Relaxed structures: P3121 BeF2(10-10) on P41212 SiO2(100)

3 cells of BeF2(10-10) on 2 of SiO2(100), with [0001] along [010]; the film is strained by −0.9% and −2.7% in the plane and +1.4% along its normal. The learned potential PET-MAD placed the film on the substrate, for up to three pairs of terminations. DFT then relaxed up to 6 Å on each side of the interface, with the rest of the substrate held and the rest of the film rigid, and the same atoms of each slab alone.

The interface (45 Be, 90 F, 64 O and 32 Si atoms), relaxed in r2SCAN+rVV10:
231
Lattice="4.9536 0 0 0 13.7105 0 0 0 53.76" pbc="T T F"
O 1.137 3.572 7.031
O 1.137 10.427 7.031
O 0.629 6.293 7.51
O 0.629 13.148 7.51
O 3.039 5.474 7.59
O 3.039 12.329 7.59
Si 1.492 4.84 7.793
Si 4.087 6.593 7.835
Si 1.492 11.696 7.793
Si 4.087 13.448 7.835
O 3.666 1.179 8.301
O 3.666 8.034 8.301
O 1.343 4.765 9.45
O 1.343 11.62 9.45
Si 3.437 1.758 9.826
Si 3.437 8.613 9.826
O 1.906 2.177 10.023
O 1.906 9.032 10.023
O 4.392 3.012 10.11
O 4.392 9.867 10.11
Si 0.978 3.47 10.332
Si 0.978 10.325 10.332
O 3.796 0.462 10.735
O 3.796 7.317 10.735
O 1.174 3.877 11.882
O 1.174 10.733 11.882
Si 3.989 0 12.277
Si 3.989 6.855 12.277
O 0.569 6.405 12.488
O 0.569 13.261 12.488
O 3.046 5.591 12.616
O 3.046 12.447 12.616
Si 1.513 5.141 12.826
Si 1.513 11.997 12.826
O 3.651 1.264 13.221
O 3.651 8.119 13.221
O 1.302 4.691 14.359
O 1.302 11.547 14.359
Si 3.441 1.714 14.754
Si 3.441 8.569 14.754
O 1.908 2.164 14.964
O 1.908 9.019 14.964
O 4.385 2.978 15.092
O 4.385 9.833 15.092
Si 0.964 3.428 15.303
Si 0.964 10.283 15.303
O 3.779 0.45 15.698
O 3.779 7.305 15.698
O 1.174 3.877 16.836
O 1.174 10.733 16.836
Si 3.989 0 17.231
Si 3.989 6.855 17.231
O 0.569 6.405 17.441
O 0.569 13.261 17.441
O 3.046 5.591 17.569
O 3.046 12.447 17.569
Si 1.513 5.141 17.779
Si 1.513 11.997 17.779
O 3.651 1.264 18.175
O 3.651 8.119 18.175
O 1.302 4.691 19.313
O 1.302 11.547 19.313
Si 3.441 1.714 19.708
Si 3.441 8.569 19.708
O 1.908 2.164 19.918
O 1.908 9.019 19.918
O 4.385 2.978 20.046
O 4.385 9.833 20.046
Si 0.964 3.428 20.256
Si 0.964 10.283 20.256
O 3.786 7.308 20.624
O 3.813 0.509 20.724
O 1.214 3.827 21.799
O 1.146 10.723 21.801
O 0.804 6.412 22.027
Si 4.171 6.719 22.061
Si 3.994 13.697 22.245
O 3.27 5.389 22.269
O 3.071 12.386 22.436
Si 1.699 5.174 22.545
O 0.58 13.248 22.479
Si 1.546 11.981 22.732
O 3.823 7.732 23.236
O 3.567 1.099 23.317
O 1.388 4.998 24.129
O 4.226 3.396 24.343
O 1.447 11.475 24.282
Si 3.346 2.029 24.62
O 1.763 2.452 24.643
O 4.428 9.786 24.613
Si 3.564 8.392 24.679
O 1.994 8.857 24.654
Si 0.768 3.684 24.81
Si 1.004 10.074 24.914
O 3.952 7.522 25.931
O 3.776 1.448 26.017
F 0.663 4.084 26.404
F 1.062 10.237 26.552
F 2.341 5.848 27.057
Be 3.316 7.068 27.249
F 0.006 12.737 27.169
F 3.377 10.429 27.259
Be 3.154 1.886 27.352
F 1.7 1.234 27.484
F 2.798 3.449 27.543
Be 1.773 4.559 27.591
F 2.45 12.636 27.631
Be 3.777 11.903 27.737
F 2.33 8.211 27.82
Be 2.096 9.693 27.756
Be 1.216 13.53 27.851
F 4.265 6.636 28.478
F 4.152 1.703 28.563
F 0.979 4.77 28.886
F 1.271 10.127 28.984
F 4.114 11.566 29.185
F 0.857 13.661 29.356
Be 4.869 5.716 29.576
Be 4.766 1.018 29.796
Be 4.943 10.468 29.841
F 3.805 4.782 30.234
F 4.03 9.256 30.207
F 3.575 0.264 30.387
F 0.577 6.519 30.763
F 0.494 1.93 30.865
F 0.47 11.118 31.112
F 2.801 2.757 31.423
F 2.858 7.313 31.393
Be 3.392 8.748 31.542
F 2.829 11.888 31.507
Be 3.318 4.206 31.591
Be 3.231 13.348 31.721
Be 1.639 6.493 31.918
Be 1.613 1.903 31.956
F 2.181 9.577 32.041
Be 1.682 11.028 32.02
F 2.129 5.05 32.122
F 2.065 0.464 32.289
F 4.449 4.257 32.659
F 4.449 8.827 32.659
F 4.449 13.398 32.659
F 1.156 2.473 33.318
F 1.156 7.043 33.318
F 1.156 11.614 33.318
Be 0.004 3.375 33.815
Be 0.004 7.945 33.815
Be 0.004 12.515 33.815
F 3.816 2.46 34.313
F 3.816 7.03 34.313
F 3.816 11.6 34.313
F 0.506 4.256 34.975
F 0.506 8.826 34.975
F 0.506 13.396 34.975
F 2.815 0.48 35.471
F 2.815 5.05 35.471
F 2.815 9.621 35.471
Be 3.31 1.921 35.662
Be 3.31 6.491 35.662
Be 3.31 11.061 35.662
Be 1.645 4.206 36.018
Be 1.645 8.777 36.018
Be 1.645 13.347 36.018
F 2.135 2.763 36.204
F 2.135 7.333 36.204
F 2.135 11.903 36.204
F 4.449 1.972 36.708
F 4.449 6.542 36.708
F 4.449 11.113 36.708
F 1.156 0.188 37.367
F 1.156 4.758 37.367
F 1.156 9.328 37.367
Be 0.004 1.09 37.864
Be 0.004 5.66 37.864
Be 0.004 10.23 37.864
F 3.816 0.175 38.362
F 3.816 4.745 38.362
F 3.816 9.315 38.362
F 0.506 1.971 39.024
F 0.506 6.541 39.024
F 0.506 11.111 39.024
F 2.815 2.765 39.519
F 2.815 7.335 39.519
F 2.815 11.906 39.519
Be 3.31 4.206 39.711
Be 3.31 8.776 39.711
Be 3.31 13.346 39.711
Be 1.645 1.921 40.067
Be 1.645 6.492 40.067
Be 1.645 11.062 40.067
F 2.135 0.477 40.253
F 2.135 5.048 40.253
F 2.135 9.618 40.253
F 4.449 4.257 40.756
F 4.449 8.827 40.756
F 4.449 13.398 40.756
F 1.152 2.469 41.42
F 1.152 7.039 41.42
F 1.152 11.609 41.42
Be 0.031 3.406 41.922
Be 0.031 7.976 41.922
Be 0.031 12.546 41.922
F 3.844 2.525 42.491
F 3.844 7.095 42.491
F 3.844 11.665 42.491
F 0.581 4.335 43.029
F 0.581 8.905 43.029
F 0.581 13.476 43.029
F 2.876 0.519 43.694
F 2.876 5.09 43.694
F 2.876 9.66 43.694
Be 3.312 1.993 43.83
Be 3.312 6.563 43.83
Be 3.312 11.133 43.83
Be 1.656 4.254 44.143
Be 1.656 8.824 44.143
Be 1.656 13.394 44.143
F 2.108 2.803 44.32
F 2.108 7.373 44.32
F 2.108 11.943 44.32
F 4.441 2.05 44.896
F 4.441 6.62 44.896
F 4.441 11.19 44.896
F 1.039 0.188 45.465
F 1.039 4.758 45.465
F 1.039 9.328 45.465
Be 4.707 0.876 45.835
Be 4.707 5.446 45.835
Be 4.707 10.016 45.835
F 3.732 0.385 46.714
F 3.732 4.955 46.714
F 3.732 9.525 46.714

The strained slab of P3121 BeF2(10-10) alone (45 Be and 90 F atoms), relaxed in r2SCAN+rVV10:
135
Lattice="4.9536 0 0 0 13.7105 0 0 0 33.6" pbc="T T F"
F 0.653 9.794 6.8
F 0.191 4.416 7.011
F 3.02 10.78 6.995
F 2.255 6.012 7.143
F 0.208 12.771 7.147
F 1.804 1.32 7.258
Be 1.887 9.814 7.547
Be 3.871 11.878 7.644
Be 1.4 4.782 7.696
F 2.714 8.43 7.654
F 2.506 3.652 7.838
Be 3.076 7.035 7.817
Be 1.363 13.559 7.822
Be 2.828 2.236 7.854
F 2.758 12.959 7.9
F 4.039 1.849 8.646
F 4.125 6.679 8.817
F 4.295 11.375 9.021
F 1.479 10.023 9.124
F 1.165 5.193 9.217
F 0.922 0.225 9.271
Be 0.154 10.381 9.838
Be 4.767 1.104 9.861
Be 4.875 5.788 9.873
F 4.156 9.215 10.323
F 3.895 4.708 10.375
F 3.671 0.249 10.455
F 0.475 1.998 10.954
F 0.433 6.629 11.07
F 0.497 11.166 11.131
F 2.786 2.771 11.527
F 2.814 7.359 11.459
Be 3.425 8.784 11.62
F 2.834 11.916 11.584
Be 3.321 4.214 11.717
Be 3.263 13.353 11.798
Be 1.598 1.926 12.062
Be 1.635 6.544 12.054
F 2.208 9.622 12.113
Be 1.668 11.06 12.092
F 2.135 5.086 12.187
F 2.07 0.485 12.313
F 4.448 4.256 12.781
F 4.448 8.827 12.781
F 4.448 13.397 12.781
F 1.155 2.472 13.441
F 1.155 7.043 13.441
F 1.155 11.613 13.441
Be 0.003 3.374 13.938
Be 0.003 7.945 13.938
Be 0.003 12.515 13.938
F 3.815 2.459 14.435
F 3.815 7.029 14.435
F 3.815 11.6 14.435
F 0.505 4.255 15.098
F 0.505 8.825 15.098
F 0.505 13.395 15.098
F 2.814 0.479 15.593
F 2.814 5.05 15.593
F 2.814 9.62 15.593
Be 3.309 1.92 15.785
Be 3.309 6.49 15.785
Be 3.309 11.06 15.785
Be 1.644 4.206 16.14
Be 1.644 8.776 16.14
Be 1.644 13.346 16.14
F 2.134 2.762 16.327
F 2.134 7.332 16.327
F 2.134 11.902 16.327
F 4.448 1.971 16.83
F 4.448 6.542 16.83
F 4.448 11.112 16.83
F 1.155 0.187 17.489
F 1.155 4.757 17.489
F 1.155 9.328 17.489
Be 0.003 1.089 17.986
Be 0.003 5.66 17.986
Be 0.003 10.23 17.986
F 3.815 0.174 18.484
F 3.815 4.744 18.484
F 3.815 9.315 18.484
F 0.505 1.97 19.147
F 0.505 6.54 19.147
F 0.505 11.11 19.147
F 2.814 2.765 19.642
F 2.814 7.335 19.642
F 2.814 11.905 19.642
Be 3.309 4.205 19.834
Be 3.309 8.775 19.834
Be 3.309 13.345 19.834
Be 1.644 1.92 20.189
Be 1.644 6.491 20.189
Be 1.644 11.061 20.189
F 2.134 0.477 20.375
F 2.134 5.047 20.375
F 2.134 9.617 20.375
F 4.448 4.256 20.879
F 4.448 8.827 20.879
F 4.448 13.397 20.879
F 1.151 2.468 21.543
F 1.151 7.038 21.543
F 1.151 11.608 21.543
Be 0.03 3.405 22.045
Be 0.03 7.976 22.045
Be 0.03 12.546 22.045
F 3.843 2.524 22.614
F 3.843 7.094 22.614
F 3.843 11.664 22.614
F 0.58 4.335 23.151
F 0.58 8.905 23.151
F 0.58 13.475 23.151
F 2.875 0.519 23.816
F 2.875 5.089 23.816
F 2.875 9.659 23.816
Be 3.311 1.992 23.952
Be 3.311 6.562 23.952
Be 3.311 11.132 23.952
Be 1.655 4.253 24.266
Be 1.655 8.823 24.266
Be 1.655 13.393 24.266
F 2.107 2.802 24.442
F 2.107 7.372 24.442
F 2.107 11.942 24.442
F 4.44 2.049 25.019
F 4.44 6.619 25.019
F 4.44 11.189 25.019
F 1.038 0.187 25.587
F 1.038 4.757 25.587
F 1.038 9.328 25.587
Be 4.706 0.875 25.958
Be 4.706 5.445 25.958
Be 4.706 10.015 25.958
F 3.731 0.384 26.837
F 3.731 4.954 26.837
F 3.731 9.524 26.837

The interface (45 Be, 90 F, 64 O and 32 Si atoms), relaxed in r2SCAN+rVV10:
231
Lattice="4.9536 0 0 0 13.7105 0 0 0 53.76" pbc="T T F"
O 1.137 3.572 7.37
O 1.137 10.427 7.37
O 0.629 6.293 7.85
O 0.629 13.148 7.85
O 3.039 5.474 7.93
O 3.039 12.329 7.93
Si 1.492 4.84 8.133
Si 1.492 11.696 8.133
Si 4.087 6.593 8.175
Si 4.087 13.448 8.175
O 3.666 1.179 8.641
O 3.666 8.034 8.641
O 1.343 4.765 9.79
O 1.343 11.62 9.79
Si 3.437 1.758 10.166
Si 3.437 8.613 10.166
O 1.906 2.177 10.362
O 4.392 3.012 10.45
O 1.906 9.032 10.362
O 4.392 9.867 10.45
Si 0.978 3.47 10.672
Si 0.978 10.325 10.672
O 3.796 0.462 11.074
O 3.796 7.317 11.074
O 1.174 3.877 12.222
O 1.174 10.733 12.222
Si 3.989 0 12.617
Si 3.989 6.855 12.617
O 0.569 6.405 12.827
O 0.569 13.261 12.827
O 3.046 5.591 12.955
O 3.046 12.447 12.955
Si 1.513 5.141 13.165
Si 1.513 11.997 13.165
O 3.651 1.264 13.561
O 3.651 8.119 13.561
O 1.302 4.691 14.699
O 1.302 11.547 14.699
Si 3.441 1.714 15.094
Si 3.441 8.569 15.094
O 1.908 2.164 15.304
O 1.908 9.019 15.304
O 4.385 2.978 15.432
O 4.385 9.833 15.432
Si 0.964 3.428 15.642
Si 0.964 10.283 15.642
O 3.779 0.45 16.038
O 3.779 7.305 16.038
O 1.174 3.877 17.176
O 1.174 10.733 17.176
Si 3.989 0 17.571
Si 3.989 6.855 17.571
O 0.569 6.405 17.781
O 0.569 13.261 17.781
O 3.046 5.591 17.909
O 3.046 12.447 17.909
Si 1.513 5.141 18.119
Si 1.513 11.997 18.119
O 3.651 1.264 18.515
O 3.651 8.119 18.515
O 1.302 4.691 19.652
O 1.302 11.547 19.652
Si 3.441 1.714 20.048
Si 3.441 8.569 20.048
O 1.908 2.164 20.258
O 1.908 9.019 20.258
O 4.385 2.978 20.386
O 4.385 9.833 20.386
Si 0.964 3.428 20.596
Si 0.964 10.283 20.596
O 3.845 0.471 20.97
O 3.783 7.299 20.998
O 1.15 3.89 22.132
O 1.17 10.696 22.141
Si 4.118 13.585 22.434
Si 3.919 6.908 22.566
O 3.226 12.25 22.554
O 0.741 13.266 22.578
O 2.966 5.645 22.909
O 0.472 6.391 22.861
Si 1.682 11.995 22.945
Si 1.455 5.144 23.108
O 3.541 8.213 23.421
O 3.632 0.927 23.549
O 1.611 11.755 24.535
O 1.302 4.539 24.619
Si 3.634 8.799 24.943
O 4.572 10.134 24.9
Si 3.422 1.42 25.066
O 1.887 1.957 25.217
O 4.325 2.784 25.176
Si 0.898 3.191 25.363
O 2.136 9.289 25.368
Si 1.093 10.503 25.41
O 4.262 7.736 25.908
O 3.753 0.329 26.157
F 0.973 11.061 26.895
F 0.908 3.574 26.977
F 4.466 5.606 27.238
Be 4.394 7.288 27.321
Be 4.044 13.329 27.415
Be 4.554 4.228 27.822
F 3.498 3.058 27.945
F 3.479 12.009 27.913
F 3.111 7.394 28.193
F 0.492 8.139 28.268
F 0.122 0.199 28.391
F 2.492 0.804 28.886
F 2.38 9.859 28.971
Be 3.059 2.232 29.226
F 0.076 4.359 29.235
Be 2.812 11.322 29.173
F 2.373 5.325 29.331
Be 1.258 8.834 29.442
Be 1.25 13.683 29.439
F 1.574 12.196 29.496
Be 2.909 6.772 29.556
F 1.931 2.947 29.982
Be 1.392 4.371 30.007
F 4.19 2.106 30.249
F 4.239 6.638 30.335
F 1.911 7.674 30.281
F 3.778 11.488 30.391
F 0.464 9.651 30.521
F 0.858 0.411 30.87
F 0.943 4.86 31.367
Be 4.474 10.523 31.392
Be 4.649 1.262 31.459
Be 4.666 5.791 31.543
F 3.498 0.369 31.966
F 3.479 4.911 31.967
F 3.421 9.553 31.979
F 0.154 2.162 32.631
F 0.154 6.732 32.631
F 0.154 11.302 32.631
F 2.463 2.957 33.126
F 2.463 7.527 33.126
F 2.463 12.097 33.126
Be 2.959 4.397 33.318
Be 2.959 8.967 33.318
Be 2.959 13.537 33.318
Be 1.294 2.113 33.673
Be 1.294 6.683 33.673
Be 1.294 11.253 33.673
F 1.784 0.669 33.86
F 1.784 5.239 33.86
F 1.784 9.809 33.86
F 4.098 4.449 34.363
F 4.098 9.019 34.363
F 4.098 13.589 34.363
F 0.804 2.665 35.023
F 0.804 7.235 35.023
F 0.804 11.805 35.023
Be 4.606 3.567 35.52
Be 4.606 8.137 35.52
Be 4.606 12.707 35.52
F 3.465 2.652 36.017
F 3.465 7.222 36.017
F 3.465 11.792 36.017
F 0.154 4.447 36.68
F 0.154 9.017 36.68
F 0.154 13.587 36.68
F 2.463 0.672 37.175
F 2.463 5.242 37.175
F 2.463 9.812 37.175
Be 2.959 2.112 37.367
Be 2.959 6.682 37.367
Be 2.959 11.252 37.367
Be 1.294 4.398 37.722
Be 1.294 8.968 37.722
Be 1.294 13.538 37.722
F 1.784 2.954 37.909
F 1.784 7.524 37.909
F 1.784 12.094 37.909
F 4.098 2.164 38.412
F 4.098 6.734 38.412
F 4.098 11.304 38.412
F 0.804 0.38 39.072
F 0.804 4.95 39.072
F 0.804 9.52 39.072
Be 4.606 1.282 39.569
Be 4.606 5.852 39.569
Be 4.606 10.422 39.569
F 3.465 0.366 40.066
F 3.465 4.937 40.066
F 3.465 9.507 40.066
F 0.154 2.162 40.729
F 0.154 6.732 40.729
F 0.154 11.302 40.729
F 2.463 2.957 41.224
F 2.463 7.527 41.224
F 2.463 12.097 41.224
Be 2.982 4.396 41.42
Be 2.982 8.966 41.42
Be 2.982 13.536 41.42
Be 1.289 2.104 41.773
Be 1.289 6.674 41.773
Be 1.289 11.244 41.773
F 1.812 0.67 41.974
F 1.812 5.24 41.974
F 1.812 9.81 41.974
F 4.151 4.483 42.435
F 4.151 9.053 42.435
F 4.151 13.624 42.435
F 0.728 2.602 43.12
F 0.728 7.172 43.12
F 0.728 11.742 43.12
Be 4.637 3.621 43.621
Be 4.637 8.191 43.621
Be 4.637 12.761 43.621
F 3.392 2.996 44.246
F 3.392 7.566 44.246
F 3.392 12.136 44.246
F 0.397 4.497 44.695
F 0.397 9.068 44.695
F 0.397 13.638 44.695
F 2.449 1.103 45.501
F 2.449 5.673 45.501
F 2.449 10.243 45.501
Be 1.561 4.515 45.613
Be 1.561 9.085 45.613
Be 1.561 13.655 45.613
Be 3.259 2.422 45.732
Be 3.259 6.992 45.732
Be 3.259 11.562 45.732
F 4.541 2.277 46.379
F 2.152 3.391 46.372
F 4.541 6.847 46.379
F 2.152 7.961 46.372
F 4.541 11.418 46.379
F 2.152 12.531 46.372

The strained slab of P3121 BeF2(10-10) alone (45 Be and 90 F atoms), relaxed in r2SCAN+rVV10:
135
Lattice="4.9536 0 0 0 13.7105 0 0 0 33.6" pbc="T T F"
F 0.757 7.605 7.019
F 0.894 11.925 7.238
F 0.924 2.614 7.33
Be 4.779 8.03 7.968
Be 4.849 12.481 8.043
Be 4.885 3.271 8.065
F 3.54 2.697 8.416
F 3.542 7.275 8.397
F 3.542 11.822 8.403
F 0.214 4.51 8.916
F 0.127 9.143 8.974
F 0.155 13.663 8.977
F 2.491 0.703 9.568
F 2.523 5.278 9.562
F 2.486 9.837 9.554
Be 2.939 2.158 9.725
Be 2.941 6.747 9.712
Be 2.939 11.294 9.714
Be 1.304 4.471 10.024
Be 1.265 9.04 10.025
Be 1.284 13.6 10.041
F 1.686 7.555 10.128
F 1.733 3 10.21
F 1.721 12.125 10.184
F 4.037 2.235 10.827
F 3.995 6.847 10.848
F 4.025 11.372 10.827
F 0.74 5.027 11.343
F 0.76 0.42 11.388
F 0.759 9.56 11.383
Be 4.573 1.309 11.937
Be 4.557 5.899 11.93
Be 4.571 10.45 11.937
F 3.445 0.382 12.447
F 3.444 4.955 12.445
F 3.446 9.521 12.447
F 0.154 2.156 13.109
F 0.154 6.726 13.109
F 0.154 11.296 13.109
F 2.463 2.95 13.604
F 2.463 7.521 13.604
F 2.463 12.091 13.604
Be 2.959 4.391 13.796
Be 2.959 8.961 13.796
Be 2.959 13.531 13.796
Be 1.294 2.106 14.151
Be 1.294 6.676 14.151
Be 1.294 11.247 14.151
F 1.784 0.662 14.338
F 1.784 5.233 14.338
F 1.784 9.803 14.338
F 4.098 4.442 14.841
F 4.098 9.012 14.841
F 4.098 13.583 14.841
F 0.804 2.658 15.5
F 0.804 7.228 15.5
F 0.804 11.799 15.5
Be 4.606 3.56 15.997
Be 4.606 8.13 15.997
Be 4.606 12.701 15.997
F 3.465 2.645 16.495
F 3.465 7.215 16.495
F 3.465 11.785 16.495
F 0.154 4.441 17.157
F 0.154 9.011 17.157
F 0.154 13.581 17.157
F 2.463 0.665 17.653
F 2.463 5.236 17.653
F 2.463 9.806 17.653
Be 2.959 2.106 17.844
Be 2.959 6.676 17.844
Be 2.959 11.246 17.844
Be 1.294 4.391 18.2
Be 1.294 8.962 18.2
Be 1.294 13.532 18.2
F 1.784 2.948 18.386
F 1.784 7.518 18.386
F 1.784 12.088 18.386
F 4.098 2.157 18.89
F 4.098 6.727 18.89
F 4.098 11.297 18.89
F 0.804 0.373 19.549
F 0.804 4.943 19.549
F 0.804 9.513 19.549
Be 4.606 1.275 20.046
Be 4.606 5.845 20.046
Be 4.606 10.415 20.046
F 3.465 0.36 20.544
F 3.465 4.93 20.544
F 3.465 9.5 20.544
F 0.154 2.156 21.206
F 0.154 6.726 21.206
F 0.154 11.296 21.206
F 2.463 2.95 21.702
F 2.463 7.521 21.702
F 2.463 12.091 21.702
Be 2.982 4.389 21.897
Be 2.982 8.959 21.897
Be 2.982 13.529 21.897
Be 1.289 2.098 22.251
Be 1.289 6.668 22.251
Be 1.289 11.238 22.251
F 1.812 0.663 22.452
F 1.812 5.233 22.452
F 1.812 9.803 22.452
F 4.151 4.477 22.912
F 4.151 9.047 22.912
F 4.151 13.617 22.912
F 0.728 2.596 23.598
F 0.728 7.166 23.598
F 0.728 11.736 23.598
Be 4.637 3.614 24.098
Be 4.637 8.184 24.098
Be 4.637 12.755 24.098
F 3.392 2.99 24.723
F 3.392 7.56 24.723
F 3.392 12.13 24.723
F 0.397 4.491 25.173
F 0.397 9.061 25.173
F 0.397 13.631 25.173
F 2.449 1.096 25.978
F 2.449 5.666 25.978
F 2.449 10.236 25.978
Be 1.561 4.508 26.091
Be 1.561 9.078 26.091
Be 1.561 13.648 26.091
Be 3.259 2.416 26.209
Be 3.259 6.986 26.209
Be 3.259 11.556 26.209
F 2.152 3.385 26.85
F 2.152 7.955 26.85
F 2.152 12.525 26.85
F 4.541 2.271 26.857
F 4.541 6.841 26.857
F 4.541 11.411 26.857

The interface (45 Be, 90 F, 64 O and 32 Si atoms), relaxed in r2SCAN+rVV10:
231
Lattice="4.9536 0 0 0 13.7105 0 0 0 56" pbc="T T F"
O 3.676 0.324 7.446
O 3.676 7.179 7.446
Si 3.956 0.175 8.922
Si 3.956 7.031 8.922
O 0.573 6.581 9.392
O 0.573 13.436 9.392
O 3.128 5.717 9.705
O 3.128 12.572 9.705
O 3.649 1.395 9.992
Si 1.604 5.606 9.997
O 3.649 8.251 9.992
Si 1.604 12.461 9.997
O 1.16 4.533 11.045
O 1.16 11.389 11.045
Si 3.381 1.703 11.531
Si 3.381 8.559 11.531
O 1.815 2.079 11.765
O 1.815 8.934 11.765
O 4.274 2.967 12.011
O 4.274 9.822 12.011
Si 0.876 3.332 12.122
Si 0.876 10.187 12.122
O 3.744 0.414 12.444
O 3.744 7.269 12.444
O 1.174 3.877 13.595
O 1.174 10.733 13.595
Si 3.989 0 13.991
Si 3.989 6.855 13.991
O 0.569 6.405 14.201
O 0.569 13.261 14.201
O 3.046 5.591 14.329
O 3.046 12.447 14.329
Si 1.513 5.141 14.539
Si 1.513 11.997 14.539
O 3.651 1.264 14.934
O 3.651 8.119 14.934
O 1.302 4.691 16.072
O 1.302 11.547 16.072
Si 3.441 1.714 16.468
Si 3.441 8.569 16.468
O 1.908 2.164 16.678
O 1.908 9.019 16.678
O 4.385 2.978 16.806
O 4.385 9.833 16.806
Si 0.964 3.428 17.016
Si 0.964 10.283 17.016
O 3.779 0.45 17.411
O 3.779 7.305 17.411
O 1.174 3.877 18.549
O 1.174 10.733 18.549
Si 3.989 0 18.945
Si 3.989 6.855 18.945
O 0.569 6.405 19.155
O 0.569 13.261 19.155
O 3.046 5.591 19.283
O 3.046 12.447 19.283
Si 1.513 5.141 19.493
Si 1.513 11.997 19.493
O 3.651 1.264 19.888
O 3.651 8.119 19.888
O 1.302 4.691 21.026
O 1.302 11.547 21.026
Si 3.441 1.714 21.421
Si 3.441 8.569 21.421
O 1.908 2.164 21.631
O 1.908 9.019 21.631
O 4.385 2.978 21.759
O 4.385 9.833 21.759
Si 0.964 3.428 21.969
Si 0.964 10.283 21.969
O 3.774 0.497 22.396
O 3.753 7.398 22.5
O 1.232 3.852 23.495
O 1.198 10.675 23.511
O 0.833 13.255 23.685
Si 4.2 13.528 23.779
O 3.298 12.19 23.913
O 0.67 6.374 23.998
Si 4.08 6.824 23.976
Si 1.721 12.018 24.234
O 3.123 5.559 24.284
Si 1.575 5.113 24.441
O 3.886 0.704 25.081
O 3.935 7.905 25.179
O 1.459 11.933 25.817
O 1.84 2.088 25.951
O 1.252 4.669 25.955
O 2.034 9.401 26.069
Si 3.342 1.641 26.244
Si 3.546 8.971 26.292
O 4.327 2.874 26.452
O 4.561 10.185 26.452
Si 0.947 3.254 26.701
Si 1.164 10.621 26.725
F 3.312 0.732 27.617
F 3.539 8.298 27.799
O 1.295 3.267 28.226
O 1.541 10.858 28.228
F 4.606 12.528 28.775
F 2.328 5.788 29.004
F 0.664 7.978 28.97
Be 4.012 0.135 29.19
Be 4.295 8.716 29.325
Be 0.587 11.344 29.309
F 0.09 1.204 29.405
Be 0.474 2.76 29.403
F 3.972 3.439 29.4
F 4.766 5.725 29.406
Be 1.086 6.55 29.546
F 4.488 10.182 29.622
Be 3.492 4.896 29.67
F 3.002 13.661 30.331
F 3.326 8.21 30.41
F 1.26 11.847 30.629
F 1.356 2.88 30.691
F 1.288 6.949 31.016
F 3.073 4.813 31.155
Be 2.118 12.874 31.399
Be 2.232 8.02 31.56
Be 2.048 3.781 31.71
F 1.409 9.271 32.041
F 1.194 0.202 32.082
F 0.893 4.632 32.248
F 2.94 12.163 32.549
F 2.795 2.963 32.791
F 2.914 7.426 32.782
F 0.234 11.285 33.222
F 0.178 2.181 33.291
Be 0.69 0.73 33.442
F 0.267 6.757 33.403
Be 0.769 9.842 33.362
Be 0.596 5.279 33.58
Be 3.977 12.129 33.74
Be 3.947 3.03 33.822
Be 4.013 7.58 33.831
F 4.486 9.04 33.858
F 4.471 13.57 33.962
F 4.377 4.475 34.164
F 1.826 0.648 34.489
F 1.826 5.219 34.489
F 1.826 9.789 34.489
F 3.486 2.433 35.148
F 3.486 7.003 35.148
F 3.486 11.573 35.148
Be 2.334 1.53 35.645
Be 2.334 6.101 35.645
Be 2.334 10.671 35.645
F 1.192 2.446 36.143
F 1.192 7.016 36.143
F 1.192 11.586 36.143
F 2.836 0.65 36.805
F 2.836 5.22 36.805
F 2.836 9.79 36.805
F 0.191 4.426 37.301
F 0.191 8.996 37.301
F 0.191 13.566 37.301
Be 0.686 2.985 37.492
Be 0.686 7.555 37.492
Be 0.686 12.125 37.492
Be 3.975 0.699 37.848
Be 3.975 5.269 37.848
Be 3.975 9.84 37.848
F 4.465 2.143 38.034
F 4.465 6.713 38.034
F 4.465 11.283 38.034
F 1.826 2.934 38.538
F 1.826 7.504 38.538
F 1.826 12.074 38.538
F 3.486 0.147 39.197
F 3.486 4.718 39.197
F 3.486 9.288 39.197
Be 2.334 3.816 39.694
Be 2.334 8.386 39.694
Be 2.334 12.956 39.694
F 1.192 0.161 40.191
F 1.192 4.731 40.191
F 1.192 9.301 40.191
F 2.836 2.935 40.854
F 2.836 7.505 40.854
F 2.836 12.075 40.854
F 0.191 2.14 41.349
F 0.191 6.71 41.349
F 0.191 11.281 41.349
Be 0.686 0.7 41.541
Be 0.686 5.27 41.541
Be 0.686 9.84 41.541
Be 3.975 2.984 41.897
Be 3.975 7.555 41.897
Be 3.975 12.125 41.897
F 4.465 4.428 42.083
F 4.465 8.998 42.083
F 4.465 13.569 42.083
F 1.826 0.648 42.586
F 1.826 5.219 42.586
F 1.826 9.789 42.586
F 3.482 2.437 43.25
F 3.482 7.007 43.25
F 3.482 11.577 43.25
Be 2.361 1.5 43.752
Be 2.361 6.07 43.752
Be 2.361 10.64 43.752
F 1.22 2.381 44.321
F 1.22 6.951 44.321
F 1.22 11.521 44.321
F 2.911 0.571 44.858
F 2.911 5.141 44.858
F 2.911 9.711 44.858
F 0.252 4.386 45.524
F 0.252 8.957 45.524
F 0.252 13.527 45.524
Be 0.688 2.913 45.66
Be 0.688 7.483 45.66
Be 0.688 12.053 45.66
Be 3.986 0.652 45.973
Be 3.986 5.222 45.973
Be 3.986 9.792 45.973
F 4.438 2.103 46.15
F 4.438 6.673 46.15
F 4.438 11.243 46.15
F 1.817 2.856 46.726
F 1.817 7.426 46.726
F 1.817 11.997 46.726
F 3.369 0.147 47.295
F 3.369 4.718 47.295
F 3.369 9.288 47.295
Be 2.083 4.03 47.665
Be 2.083 8.6 47.665
Be 2.083 13.17 47.665
F 1.109 4.521 48.544
F 1.109 9.091 48.544
F 1.109 13.661 48.544
